Relaxed structures from a DFT study of Bi on Ge's site at the 30° Shockley partial in Ge (Fd-3m)

They can include metastable forms and reference structures, such as a clean host or a free molecule. Learned potentials proposed many of the starting structures, and made any amorphous part.

The defect in the dipole's cell (BiGe575, charge +1), relaxed in r2SCAN:
576
Lattice="21.4749 -19.7064 0.976 20.3655 19.7064 -0.8394 0 0 16.0607" pbc="T T T"
Ge 12.496 9.421 -0.344
Ge 28.799 10.255 -0.291
Ge 17.216 6.138 -0.166
Ge 24.206 6.106 -0.161
Ge 26.504 6.954 -0.195
Ge 19.518 9.404 -0.158
Ge 26.509 9.405 -0.223
Ge 14.829 10.237 -0.229
Ge 21.833 10.243 -0.2
Ge 14.872 12.707 -0.193
Ge 24.175 13.523 -0.152
Ge 21.943 2.852 -0.057
Ge 17.276 3.681 -0.096
Ge 19.539 6.948 -0.144
Ge 21.862 12.703 -0.123
Ge 17.212 13.522 -0.13
Ge 24.208 15.98 -0.078
Ge 17.276 15.985 -0.047
Ge 19.611 16.831 -0.035
Ge 19.745 -0.421 0.085
Ge 15.199 0.402 0.072
Ge 22.044 0.397 0.062
Ge 12.934 -0.43 0.153
Ge 12.972 -2.9 0.286
Ge 26.89 -2.868 0.267
Ge 29.326 -6.949 0.425
Ge 10.754 -6.3 0.459
Ge 31.66 -6.09 0.526
Ge 10.744 -3.894 0.458
Ge 31.666 -3.594 0.465
Ge 8.417 -7.021 0.581
Ge 6.146 -2.89 0.701
Ge 34.036 -2.831 0.878
Ge 6.204 -0.405 0.878
Ge 3.948 0.434 0.975
Ge 41.291 -0.408 1.106
Ge 39.005 0.426 1.172
Ge 4.232 2.892 1.203
Ge 34.262 -0.383 1.348
Ge 6.601 3.691 1.281
Ge 6.645 6.157 1.368
Ge 34.564 3.769 1.496
Ge 34.587 6.208 1.539
Ge 8.994 6.941 1.579
Ge 11.339 10.27 1.639
Ge 32.26 2.999 1.718
Ge 13.701 6.132 1.744
Ge 29.965 7.009 1.67
Ge 23.117 9.326 1.666
Ge 29.953 9.447 1.693
Ge 9.6 -0.652 1.792
Ge 11.43 2.808 1.752
Ge 13.749 3.666 1.83
Ge 27.676 6.148 1.8
Ge 16.029 6.952 1.823
Ge 15.987 9.417 1.792
Ge 18.306 10.246 1.812
Ge 25.379 10.235 1.797
Ge 25.321 12.687 1.833
Ge 18.454 2.855 1.936
Ge 25.423 2.857 1.924
Ge 20.769 3.668 1.941
Ge 27.715 3.694 1.859
Ge 20.705 6.126 1.87
Ge 23.039 6.891 1.852
Ge 18.359 12.709 1.889
Ge 20.676 13.561 1.863
Ge 30.092 -0.395 2.018
Ge 25.555 0.402 2.017
Ge 20.744 16.015 1.964
Ge 23.078 16.818 1.954
Ge 16.285 -0.423 2.134
Ge 23.254 -0.421 2.059
Ge 11.749 0.382 2.133
Ge 18.586 0.402 2.091
Ge 18.763 -16.809 2.194
Ge 21.087 -15.982 2.172
Ge 21.138 -13.524 2.248
Ge 21.068 -3.691 2.209
Ge 16.422 -2.878 2.225
Ge 23.381 -2.875 2.213
Ge 16.528 -12.685 2.306
Ge 23.464 -12.706 2.264
Ge 16.528 -10.236 2.332
Ge 23.48 -10.245 2.296
Ge 18.838 -9.418 2.292
Ge 25.808 -9.432 2.344
Ge 18.814 -6.964 2.279
Ge 25.797 -6.969 2.323
Ge 14.175 -6.165 2.346
Ge 21.126 -6.147 2.268
Ge 14.129 -3.712 2.291
Ge 28.085 -3.683 2.319
Ge 28.126 -6.148 2.404
Ge 9.586 -3.009 2.432
Ge 30.404 -2.821 2.398
Ge 32.241 0.643 2.357
Ge 30.487 -10.28 2.51
Ge 11.904 -9.46 2.456
Ge 11.885 -7.022 2.479
Ge 32.837 -6.95 2.57
Ge 7.266 -6.213 2.61
Ge 7.281 -3.773 2.654
Ge 35.185 -6.161 2.78
Ge 7.581 0.382 2.799
Ge 35.235 -3.694 2.868
Ge 37.603 -2.89 2.945
Ge 2.831 -0.416 2.977
Ge 0.546 0.423 3.038
Ge 37.893 -0.433 3.173
Ge 35.636 0.402 3.272
Ge 7.8 2.829 3.27
Ge 35.699 2.887 3.449
Ge 10.171 6.081 3.624
Ge 33.433 7.012 3.566
Ge 10.171 3.584 3.685
Ge 31.101 3.884 3.692
Ge 31.097 6.29 3.691
Ge 12.505 6.937 3.725
Ge 12.503 9.422 3.679
Ge 28.801 10.237 3.733
Ge 26.52 6.956 3.821
Ge 26.494 9.405 3.815
Ge 14.838 10.243 3.802
Ge 14.861 12.715 3.83
Ge 14.936 2.841 3.883
Ge 28.874 2.887 3.865
Ge 17.258 3.654 3.923
Ge 24.256 3.67 3.931
Ge 17.186 6.108 3.853
Ge 24.217 6.127 3.876
Ge 19.515 6.894 3.881
Ge 19.297 9.333 3.864
Bi 21.843 10.236 3.866
Ge 21.861 12.935 3.901
Ge 17.199 13.529 3.899
Ge 24.229 13.559 3.87
Ge 24.244 16.013 3.935
Ge 28.906 0.416 3.998
Ge 21.951 2.856 3.96
Ge 17.262 15.99 3.981
Ge 19.599 16.82 4.001
Ge 19.794 -0.417 4.088
Ge 26.642 -0.419 4.078
Ge 15.069 0.392 4.122
Ge 22.094 0.401 4.065
Ge 22.219 -16.812 4.172
Ge 17.634 -15.976 4.227
Ge 24.559 -15.984 4.195
Ge 17.595 -3.696 4.233
Ge 24.56 -3.698 4.245
Ge 19.897 -2.872 4.205
Ge 12.762 -0.461 4.232
Ge 17.672 -13.52 4.294
Ge 24.618 -13.523 4.275
Ge 19.987 -12.7 4.265
Ge 26.958 -12.714 4.341
Ge 19.994 -10.242 4.296
Ge 15.371 -9.42 4.349
Ge 22.313 -9.426 4.3
Ge 15.347 -6.971 4.342
Ge 22.292 -6.968 4.285
Ge 24.614 -6.155 4.314
Ge 17.652 -6.149 4.288
Ge 12.971 -2.907 4.309
Ge 26.875 -2.867 4.286
Ge 13.074 -10.264 4.432
Ge 26.983 -10.244 4.366
Ge 29.332 -6.949 4.439
Ge 29.321 -9.432 4.488
Ge 10.704 -6.173 4.484
Ge 31.67 -6.094 4.537
Ge 10.683 -3.711 4.492
Ge 31.685 -3.601 4.473
Ge 8.411 -7.022 4.601
Ge 6.203 -2.906 4.708
Ge 6.407 -0.443 4.824
Ge 34.073 -2.854 4.876
Ge 4.101 0.413 4.941
Ge 32.312 0.637 4.924
Ge 41.225 -0.415 5.172
Ge 38.938 0.42 5.246
Ge 4.255 2.882 5.207
Ge 34.449 -0.422 5.254
Ge 6.616 3.681 5.277
Ge 6.654 6.151 5.373
Ge 34.587 3.778 5.477
Ge 34.595 6.214 5.548
Ge 32.293 2.989 5.599
Ge 8.999 6.939 5.59
Ge 29.96 7.015 5.739
Ge 29.953 9.451 5.739
Ge 11.338 10.272 5.657
Ge 11.399 2.791 5.783
Ge 13.691 6.119 5.767
Ge 27.67 6.151 5.831
Ge 16.023 6.943 5.848
Ge 15.986 9.411 5.834
Ge 30.268 -0.368 5.925
Ge 13.732 3.648 5.853
Ge 27.709 3.697 5.87
Ge 20.708 6.126 5.907
Ge 23.041 6.891 5.902
Ge 18.306 10.24 5.911
Ge 25.373 10.232 5.853
Ge 18.364 12.703 5.897
Ge 25.314 12.682 5.878
Ge 18.459 2.856 5.952
Ge 25.418 2.858 5.951
Ge 20.772 3.669 5.956
Ge 20.68 13.562 5.958
Ge 20.752 16.015 6
Ge 23.089 16.82 5.968
Ge 16.323 -0.424 6.099
Ge 23.225 -0.422 6.109
Ge 18.613 0.403 6.074
Ge 25.516 0.404 6.082
Ge 23.115 9.328 6.06
Ge 18.753 -16.812 6.218
Ge 21.078 -15.981 6.195
Ge 21.065 -3.692 6.227
Ge 16.427 -2.879 6.232
Ge 23.376 -2.876 6.231
Ge 21.133 -13.522 6.267
Ge 16.533 -12.681 6.315
Ge 23.459 -12.7 6.283
Ge 16.529 -10.232 6.347
Ge 23.48 -10.239 6.312
Ge 18.839 -9.417 6.309
Ge 18.812 -6.964 6.299
Ge 25.805 -6.96 6.337
Ge 21.124 -6.148 6.286
Ge 14.135 -3.715 6.313
Ge 28.103 -3.664 6.329
Ge 11.573 0.356 6.257
Ge 11.904 -9.464 6.443
Ge 25.811 -9.425 6.361
Ge 11.89 -7.027 6.443
Ge 14.181 -6.168 6.354
Ge 28.137 -6.135 6.414
Ge 30.435 -2.804 6.398
Ge 30.488 -10.282 6.525
Ge 32.832 -6.948 6.591
Ge 7.257 -6.22 6.634
Ge 9.553 -2.999 6.584
Ge 7.257 -3.782 6.706
Ge 35.176 -6.156 6.81
Ge 35.221 -3.686 6.904
Ge 2.9 -0.413 6.936
Ge 7.394 0.419 6.929
Ge 37.581 -2.881 6.976
Ge 0.612 0.423 7.01
Ge 37.741 -0.412 7.241
Ge 9.529 -0.646 7.259
Ge 7.764 2.851 7.306
Ge 35.439 0.451 7.357
Ge 35.656 2.917 7.473
Ge 10.161 6.084 7.644
Ge 33.437 7.012 7.58
Ge 10.152 3.591 7.708
Ge 31.159 3.698 7.69
Ge 31.146 6.16 7.698
Ge 12.498 6.937 7.744
Ge 12.496 9.421 7.698
Ge 26.504 6.954 7.843
Ge 14.828 10.237 7.829
Ge 28.798 10.255 7.758
Ge 14.872 12.707 7.841
Ge 29.075 0.442 7.95
Ge 14.961 2.85 7.896
Ge 28.873 2.889 7.874
Ge 17.276 3.681 7.937
Ge 17.216 6.138 7.87
Ge 24.206 6.107 7.916
Ge 19.539 6.948 7.905
Ge 19.518 9.404 7.891
Ge 26.508 9.406 7.853
Ge 21.833 10.242 7.939
Ge 21.862 12.703 7.925
Ge 17.212 13.522 7.912
Ge 24.175 13.523 7.897
Ge 21.943 2.852 7.98
Ge 24.252 3.659 7.958
Ge 17.276 15.985 7.987
Ge 24.208 15.98 7.958
Ge 19.611 16.83 8.023
Ge 19.745 -0.421 8.117
Ge 26.768 -0.416 8.06
Ge 15.199 0.402 8.103
Ge 22.044 0.397 8.094
Ge 22.234 -16.812 8.18
Ge 17.614 -15.979 8.246
Ge 24.573 -15.986 8.2
Ge 19.889 -2.874 8.222
Ge 12.934 -0.43 8.184
Ge 17.662 -13.521 8.311
Ge 24.625 -13.525 8.283
Ge 19.98 -12.701 8.283
Ge 19.995 -10.243 8.312
Ge 22.314 -9.424 8.316
Ge 22.298 -6.965 8.3
Ge 17.641 -6.149 8.305
Ge 24.621 -6.15 8.327
Ge 17.586 -3.694 8.25
Ge 24.567 -3.691 8.258
Ge 12.972 -2.9 8.317
Ge 26.89 -2.868 8.297
Ge 26.965 -12.722 8.351
Ge 26.984 -10.25 8.379
Ge 13.057 -10.247 8.448
Ge 15.365 -9.427 8.366
Ge 15.336 -6.977 8.36
Ge 29.32 -9.433 8.502
Ge 29.326 -6.95 8.455
Ge 10.754 -6.301 8.491
Ge 10.744 -3.895 8.491
Ge 31.666 -3.594 8.495
Ge 8.417 -7.02 8.617
Ge 31.66 -6.09 8.557
Ge 6.146 -2.89 8.734
Ge 34.037 -2.831 8.91
Ge 6.203 -0.405 8.909
Ge 3.948 0.433 9.009
Ge 41.291 -0.409 9.147
Ge 39.005 0.425 9.204
Ge 4.232 2.891 9.235
Ge 6.601 3.69 9.313
Ge 34.263 -0.384 9.379
Ge 6.645 6.157 9.399
Ge 34.565 3.769 9.526
Ge 34.588 6.207 9.569
Ge 8.993 6.94 9.611
Ge 32.261 2.999 9.748
Ge 29.966 7.009 9.702
Ge 29.962 9.447 9.732
Ge 11.335 10.27 9.675
Ge 9.6 -0.653 9.825
Ge 11.432 2.809 9.784
Ge 13.707 6.134 9.777
Ge 27.676 6.149 9.838
Ge 16.021 9.421 9.839
Ge 13.752 3.669 9.862
Ge 27.716 3.694 9.891
Ge 20.714 6.129 9.918
Ge 23.028 6.946 9.906
Ge 16.035 6.957 9.86
Ge 23.013 9.402 9.913
Ge 18.35 10.239 9.89
Ge 25.323 10.228 9.853
Ge 18.372 12.701 9.919
Ge 25.321 12.678 9.88
Ge 20.697 13.525 9.939
Ge 30.093 -0.395 10.048
Ge 18.457 2.858 9.969
Ge 25.427 2.85 9.963
Ge 20.77 3.673 9.974
Ge 20.752 15.984 10.01
Ge 23.075 16.813 9.99
Ge 23.254 -0.422 10.091
Ge 18.586 0.405 10.122
Ge 25.556 0.397 10.05
Ge 18.763 -16.809 10.224
Ge 21.086 -15.982 10.203
Ge 21.068 -3.692 10.239
Ge 23.381 -2.876 10.244
Ge 16.286 -0.421 10.165
Ge 11.749 0.383 10.164
Ge 21.138 -13.524 10.278
Ge 16.528 -12.685 10.336
Ge 23.464 -12.706 10.294
Ge 23.479 -10.245 10.326
Ge 18.839 -9.418 10.322
Ge 18.814 -6.965 10.309
Ge 21.126 -6.147 10.298
Ge 14.13 -3.71 10.322
Ge 28.085 -3.684 10.349
Ge 16.423 -2.876 10.256
Ge 16.529 -10.236 10.362
Ge 25.807 -9.432 10.374
Ge 25.797 -6.969 10.353
Ge 14.177 -6.164 10.377
Ge 28.125 -6.149 10.434
Ge 30.404 -2.822 10.428
Ge 32.241 0.642 10.388
Ge 30.484 -10.28 10.542
Ge 11.91 -9.459 10.489
Ge 11.887 -7.021 10.511
Ge 9.585 -3.009 10.464
Ge 32.838 -6.95 10.602
Ge 7.261 -6.215 10.643
Ge 7.279 -3.776 10.687
Ge 35.186 -6.162 10.814
Ge 7.579 0.377 10.833
Ge 35.234 -3.695 10.899
Ge 37.603 -2.892 10.979
Ge 2.83 -0.421 11.009
Ge 0.547 0.425 11.073
Ge 37.893 -0.434 11.205
Ge 35.637 0.401 11.303
Ge 7.8 2.825 11.302
Ge 35.699 2.887 11.479
Ge 33.436 7.011 11.597
Ge 10.171 3.584 11.716
Ge 31.103 3.883 11.722
Ge 10.172 6.08 11.654
Ge 31.1 6.289 11.721
Ge 12.508 9.422 11.709
Ge 12.506 6.938 11.756
Ge 26.49 9.415 11.845
Ge 14.845 10.242 11.833
Ge 28.799 10.237 11.763
Ge 14.947 2.852 11.914
Ge 28.876 2.885 11.895
Ge 17.214 6.136 11.884
Ge 24.207 6.129 11.906
Ge 19.537 6.952 11.912
Ge 26.511 6.963 11.852
Ge 19.522 9.412 11.895
Ge 21.841 10.238 11.899
Ge 14.869 12.714 11.861
Ge 21.862 12.697 11.929
Ge 17.209 13.522 11.929
Ge 24.18 13.518 11.9
Ge 28.907 0.414 12.028
Ge 21.953 2.855 11.99
Ge 17.27 3.676 11.954
Ge 24.256 3.673 11.962
Ge 17.265 15.984 12.012
Ge 24.227 15.977 11.965
Ge 19.603 16.813 12.032
Ge 19.795 -0.417 12.119
Ge 26.645 -0.426 12.109
Ge 22.094 0.401 12.095
Ge 22.219 -16.811 12.204
Ge 24.559 -15.984 12.227
Ge 19.898 -2.871 12.235
Ge 15.074 0.4 12.152
Ge 17.634 -15.976 12.257
Ge 17.672 -13.52 12.324
Ge 24.618 -13.523 12.306
Ge 19.987 -12.699 12.295
Ge 19.994 -10.242 12.327
Ge 22.313 -9.426 12.33
Ge 22.292 -6.968 12.316
Ge 24.613 -6.156 12.344
Ge 17.653 -6.149 12.318
Ge 17.595 -3.696 12.263
Ge 24.56 -3.699 12.276
Ge 12.973 -2.903 12.339
Ge 26.876 -2.871 12.316
Ge 12.767 -0.456 12.262
Ge 26.957 -12.713 12.372
Ge 26.98 -10.244 12.397
Ge 15.376 -9.42 12.38
Ge 15.349 -6.971 12.372
Ge 13.081 -10.265 12.462
Ge 29.317 -9.432 12.519
Ge 29.331 -6.949 12.469
Ge 10.706 -6.172 12.515
Ge 10.685 -3.709 12.522
Ge 31.684 -3.6 12.503
Ge 8.413 -7.022 12.631
Ge 31.669 -6.094 12.568
Ge 6.187 -2.922 12.739
Ge 34.072 -2.854 12.906
Ge 6.4 -0.456 12.854
Ge 4.099 0.411 12.971
Ge 32.312 0.637 12.954
Ge 41.226 -0.42 13.203
Ge 4.254 2.88 13.237
Ge 34.449 -0.422 13.285
Ge 38.94 0.419 13.277
Ge 6.615 3.68 13.307
Ge 6.654 6.15 13.403
Ge 34.587 3.777 13.508
Ge 32.294 2.988 13.629
Ge 34.596 6.213 13.579
Ge 8.998 6.939 13.619
Ge 11.334 10.272 13.682
Ge 11.401 2.792 13.813
Ge 13.695 6.122 13.796
Ge 29.961 7.014 13.767
Ge 16.019 9.414 13.849
Ge 29.961 9.451 13.76
Ge 13.734 3.651 13.882
Ge 27.71 3.697 13.898
Ge 20.717 6.13 13.92
Ge 27.67 6.151 13.853
Ge 16.027 6.948 13.872
Ge 23.029 6.945 13.907
Ge 23.011 9.401 13.877
Ge 18.35 10.233 13.895
Ge 25.321 10.225 13.86
Ge 18.377 12.695 13.928
Ge 25.315 12.674 13.891
Ge 20.702 13.523 13.941
Ge 30.268 -0.369 13.956
Ge 18.462 2.859 13.979
Ge 25.422 2.851 13.973
Ge 20.773 3.674 13.983
Ge 20.761 15.983 14.014
Ge 23.086 16.814 13.992
Ge 16.324 -0.423 14.129
Ge 23.226 -0.423 14.138
Ge 18.614 0.406 14.103
Ge 25.518 0.398 14.11
Ge 18.753 -16.814 14.249
Ge 21.078 -15.979 14.226
Ge 21.132 -13.521 14.297
Ge 16.534 -12.681 14.346
Ge 23.459 -12.7 14.313
Ge 23.479 -10.239 14.343
Ge 18.84 -9.417 14.34
Ge 18.812 -6.964 14.329
Ge 21.124 -6.148 14.317
Ge 14.137 -3.714 14.343
Ge 21.065 -3.693 14.257
Ge 16.428 -2.878 14.262
Ge 23.376 -2.877 14.262
Ge 11.574 0.357 14.286
Ge 16.531 -10.232 14.378
Ge 25.809 -9.425 14.392
Ge 25.804 -6.96 14.368
Ge 14.182 -6.167 14.384
Ge 28.137 -6.136 14.445
Ge 28.103 -3.665 14.36
Ge 30.435 -2.804 14.429
Ge 11.91 -9.463 14.47
Ge 11.892 -7.027 14.472
Ge 30.485 -10.281 14.553
Ge 32.832 -6.948 14.62
Ge 9.551 -2.998 14.612
Ge 7.254 -6.221 14.662
Ge 7.256 -3.784 14.733
Ge 35.177 -6.156 14.837
Ge 35.22 -3.686 14.933
Ge 37.58 -2.882 15.003
Ge 2.899 -0.418 14.965
Ge 0.614 0.426 15.036
Ge 7.392 0.415 14.956
Ge 9.529 -0.646 15.287
Ge 37.74 -0.413 15.27
Ge 7.762 2.848 15.335
Ge 35.439 0.451 15.387
Ge 35.656 2.917 15.504
Ge 33.437 7.012 15.61
Ge 10.151 3.59 15.737
Ge 31.16 3.698 15.72
Ge 10.161 6.083 15.673
Ge 31.146 6.16 15.726
Ge 12.498 6.937 15.77
Ge 14.961 2.85 15.925
Ge 28.872 2.889 15.902
Ge 29.075 0.442 15.98
Ge 24.253 3.658 15.97
Ge 26.768 -0.416 16.09
Ge 22.235 -16.81 16.209
Ge 24.573 -15.985 16.229
Ge 17.614 -15.979 16.277
Ge 17.662 -13.521 16.342
Ge 24.625 -13.524 16.313
Ge 19.98 -12.701 16.314
Ge 19.995 -10.242 16.343
Ge 22.314 -9.424 16.347
Ge 22.298 -6.965 16.33
Ge 17.641 -6.149 16.335
Ge 17.586 -3.694 16.28
Ge 24.567 -3.69 16.288
Ge 19.889 -2.875 16.252
Ge 26.965 -12.721 16.381
Ge 26.984 -10.249 16.409
Ge 15.365 -9.427 16.396
Ge 15.336 -6.977 16.39
Ge 24.621 -6.15 16.358
Ge 13.057 -10.247 16.478
Ge 29.321 -9.433 16.532
